Relaxed structures from a DFT study of the aqueous equilibrium [Fe(C3H4N2)(H2O)5]³⁺ + C3H4N2 ⇌ [Fe(C3H4N2)2(H2O)4]³⁺ + H2O; ligand, in any protonation state: imidazole

They can include metastable forms and fragments. Learned potentials proposed many of the starting structures.

A dissolved species (6 C, 1 Fe, 16 H, 4 N and 4 O atoms, charge +3, sextet), relaxed in B3LYP-D4 in a continuum of water:
31
pbc="F F F"
Fe 0.742 -0.265 0.502
C -2.069 2.831 1.079
C -1.574 1.582 1.336
N -0.418 1.41 0.589
C -0.221 2.536 -0.105
N -1.201 3.405 0.172
H -2.946 3.354 1.451
H -1.956 0.803 1.988
H 0.598 2.729 -0.791
C -1.367 -0.582 -1.723
C -1.716 -1.444 -2.725
N -0.795 -2.472 -2.68
C 0.072 -2.237 -1.689
N -0.245 -1.088 -1.081
H -1.833 0.35 -1.421
H -2.522 -1.42 -3.453
H 0.903 -2.888 -1.429
O -0.45 -1.325 1.817
O 2.091 -1.869 0.591
O 1.792 0.492 2.159
O 2.13 0.653 -0.724
H -1.284 4.339 -0.228
H -0.773 -3.284 -3.297
H -0.131 -1.462 2.726
H -0.858 -2.159 1.527
H 3.037 -1.676 0.47
H 2.022 -2.484 1.342
H 1.33 1.086 2.776
H 2.312 -0.128 2.699
H 2.949 0.987 -0.317
H 2.382 0.224 -1.56

A dissolved species (6 C, 1 Fe, 18 H, 4 N and 5 O atoms, charge +3, sextet), relaxed in B3LYP-D4 in a continuum of water:
34
pbc="F F F"
Fe 0.03 0.061 -0.036
C -3.897 0.918 -1.374
C -2.542 1.109 -1.373
N -1.97 0.203 -0.493
C -2.966 -0.519 0.028
N -4.134 -0.11 -0.484
H -4.699 1.41 -1.917
H -1.943 1.819 -1.934
H -2.868 -1.319 0.757
C 4.171 0.336 0.813
C 2.967 0.872 0.447
N 2.016 -0.137 0.449
C 2.64 -1.263 0.812
N 3.935 -1.006 1.035
H 5.156 0.779 0.935
H 2.716 1.895 0.186
H 2.18 -2.241 0.915
O -0.299 -1.927 0.75
O 0.293 -1.357 -1.763
O 0.558 1.161 -1.821
O -0.355 0.325 2.165
O 0.071 2.17 0.465
H -5.046 -0.501 -0.249
H 4.628 -1.697 1.324
H -0.749 -2.015 1.607
H -0.69 -2.597 0.165
H -0.527 -1.764 -2.091
H 0.908 -2.092 -1.602
H 1.196 1.89 -1.741
H 0.909 0.543 -2.485
H 0.239 -0.159 2.763
H -1.258 0.128 2.467
H -0.419 2.796 -0.095
H -0.252 2.291 1.374

A dissolved species (6 C, 1 Fe, 16 H, 4 N and 4 O atoms, charge +3, sextet), relaxed in B3LYP-D4 in a continuum of water:
31
pbc="F F F"
Fe -0.735 -0.367 0.438
C 1.918 2.917 0.555
C 1.46 1.75 0.007
N 0.381 1.308 0.758
C 0.193 2.197 1.741
N 1.104 3.171 1.641
H 2.735 3.577 0.276
H 1.822 1.206 -0.86
H -0.576 2.147 2.507
C 1.115 -1.291 -3.243
C 0.136 -0.695 -2.496
N 0.356 -1.004 -1.162
C 1.449 -1.774 -1.108
N 1.923 -1.96 -2.346
H 1.307 -1.3 -4.313
H -0.696 -0.073 -2.81
H 1.894 -2.189 -0.208
O -1.944 -2.069 0.167
O 0.393 -1.486 1.76
O -1.987 0.055 2.066
O -2.073 0.687 -0.73
H 1.178 3.97 2.271
H 2.749 -2.511 -2.579
H -2.839 -2.064 0.548
H -2.014 -2.471 -0.716
H 0.804 -1.049 2.527
H 0.016 -2.326 2.076
H -1.994 -0.568 2.814
H -2.913 0.288 1.882
H -2.218 1.634 -0.56
H -2.944 0.289 -0.903

A dissolved species (6 C, 1 Fe, 18 H, 4 N and 5 O atoms, charge +3, sextet), relaxed in B3LYP-D4 in a continuum of water:
34
pbc="F F F"
Fe 0.013 -0.059 -0.007
C -3.919 1.083 -1.127
C -2.601 1.361 -0.886
N -1.972 0.195 -0.476
C -2.899 -0.768 -0.47
N -4.077 -0.261 -0.856
H -4.744 1.708 -1.459
H -2.066 2.301 -0.981
H -2.737 -1.807 -0.198
C 4.028 0.075 1.355
C 2.76 0.584 1.274
N 1.998 -0.258 0.479
C 2.795 -1.257 0.089
N 4.02 -1.081 0.601
H 4.918 0.424 1.87
H 2.344 1.483 1.718
H 2.509 -2.091 -0.546
O -0.398 -2.076 0.677
O 0.244 -1.413 -1.696
O 0.714 1.091 -1.807
O -0.5 -0.036 2.183
O 0.094 2.006 0.623
H -4.946 -0.79 -0.93
H 4.812 -1.704 0.45
H -0.356 -2.09 1.649
H 0.188 -2.782 0.357
H -0.493 -2.017 -1.888
H 0.39 -0.884 -2.499
H 0.072 1.699 -2.212
H 1.523 1.613 -1.668
H 0.123 0.445 2.753
H -1.38 0.319 2.395
H 0.095 2.697 -0.06
H -0.552 2.289 1.291

A dissolved species (6 C, 1 Fe, 16 H, 4 N and 4 O atoms, charge +3, sextet), relaxed in B3LYP-D4 in a continuum of water:
31
pbc="F F F"
Fe 0.927 0.069 -0.095
C -2.203 2.704 -1.136
C -1.268 1.755 -1.444
N -0.557 1.453 -0.291
C -1.057 2.21 0.692
N -2.047 2.969 0.21
H -2.953 3.206 -1.741
H -1.057 1.268 -2.391
H -0.722 2.215 1.726
C -1.709 -1.427 0.459
C -2.157 -2.655 0.859
N -1.029 -3.424 1.061
C 0.055 -2.688 0.792
N -0.322 -1.458 0.421
H -2.273 -0.537 0.2
H -3.159 -3.045 1.016
H 1.079 -3.045 0.866
O 2.292 1.572 -0.638
O 1.271 0.572 1.879
O 2.617 -1.164 0.072
O 0.845 -0.495 -2.081
H -2.592 3.636 0.757
H -1.014 -4.398 1.365
H 1.984 2.322 -1.176
H 3.155 1.303 -0.998
H 1.256 -0.129 2.555
H 2.039 1.138 2.072
H 3.083 -1.414 -0.745
H 3.298 -0.918 0.721
H 0.683 -1.427 -2.307
H 1.538 -0.17 -2.682

A dissolved species (6 C, 1 Fe, 16 H, 4 N and 4 O atoms, charge +3, sextet), relaxed in B3LYP-D4 in a continuum of water:
31
pbc="F F F"
Fe -0.719 -0.012 -0.6
C 3.127 1.632 0.003
C 2.077 0.841 0.381
N 1.081 0.95 -0.578
C 1.526 1.793 -1.517
N 2.753 2.216 -1.19
H 4.09 1.829 0.468
H 1.969 0.211 1.257
H 0.987 2.094 -2.411
C 0.213 -2.456 2.712
C 0.165 -2.205 1.369
N -0.424 -0.964 1.177
C -0.726 -0.477 2.386
N -0.352 -1.354 3.324
H 0.592 -3.301 3.279
H 0.508 -2.811 0.536
H -1.196 0.481 2.588
O -1.66 1.588 0.311
O -2.556 -0.981 -0.724
O 0.095 -1.551 -1.713
O -1.255 0.874 -2.423
H -2.005 1.493 -2.432
H -3.195 -0.866 -1.446
H 0.823 -1.359 -2.33
H -2.631 1.635 0.254
H -1.348 0.304 -3.206
H -2.945 -1.569 -0.056
H -0.512 -2.162 -2.165
H -0.473 -1.224 4.328
H 3.314 2.866 -1.741
H -1.32 2.488 0.16

A dissolved species with 12 outer waters (6 C, 1 Fe, 40 H, 4 N and 16 O atoms, charge +3, sextet), relaxed in B3LYP-D4 in a continuum of water:
67
pbc="F F F"
Fe 0.36 0.181 -0.068
C 2.943 3.579 -0.272
C 2.573 2.314 -0.645
N 1.451 1.952 0.078
C 1.148 2.976 0.872
N 2.029 3.971 0.684
H 3.758 4.222 -0.592
H 3.026 1.65 -1.374
H 0.317 3.017 1.571
C 2.012 -0.783 -3.883
C 1.152 -0.089 -3.072
N 1.403 -0.447 -1.759
C 2.395 -1.339 -1.784
N 2.783 -1.563 -3.048
H 2.143 -0.787 -4.962
H 0.384 0.632 -3.331
H 2.834 -1.821 -0.915
O -0.671 -1.623 -0.2
O 1.768 -0.68 1.136
O -0.779 0.612 1.589
O -0.967 1.179 -1.211
H 2.02 4.865 1.173
H 3.538 -2.212 -3.341
H -1.566 -1.697 0.242
H -0.766 -2.008 -1.112
H 2.221 -0.121 1.844
H 1.526 -1.555 1.524
H -0.717 -0.038 2.342
H -1.754 0.763 1.428
H -0.771 2.1 -1.541
H -1.931 0.966 -1.374
O -0.566 -1.176 3.576
H -1.396 -1.467 3.983
H -0.193 -1.965 3.117
O 0.614 -2.996 1.914
H 0.956 -3.901 1.965
H 0.111 -2.926 1.077
O -3.084 -1.868 0.88
H -3.175 -2.431 1.663
H -3.323 -0.949 1.159
O 4.821 -3.311 -3.914
H 4.699 -4.234 -3.641
H 5.708 -3.079 -3.598
O -3.527 0.678 -1.576
H -3.663 -0.288 -1.783
H -3.98 1.183 -2.267
O -1.061 -2.601 -2.676
H -0.807 -3.522 -2.843
H -0.581 -2.077 -3.339
O -3.396 0.803 1.172
H -4.006 1.371 1.701
H -3.607 0.938 0.222
O -3.717 -1.992 -1.858
H -3.601 -2.126 -0.893
H -2.852 -2.247 -2.24
O 1.271 0.265 5.055
H 0.814 1.047 5.4
H 0.573 -0.259 4.594
O 2.904 0.804 2.961
H 3.799 0.511 3.188
H 2.359 0.653 3.778
O -5.085 2.388 2.637
H -5.665 1.897 3.24
H -4.616 3.018 3.208
O -0.419 3.611 -2.139
H 0.544 3.726 -2.189
H -0.715 4.304 -1.527
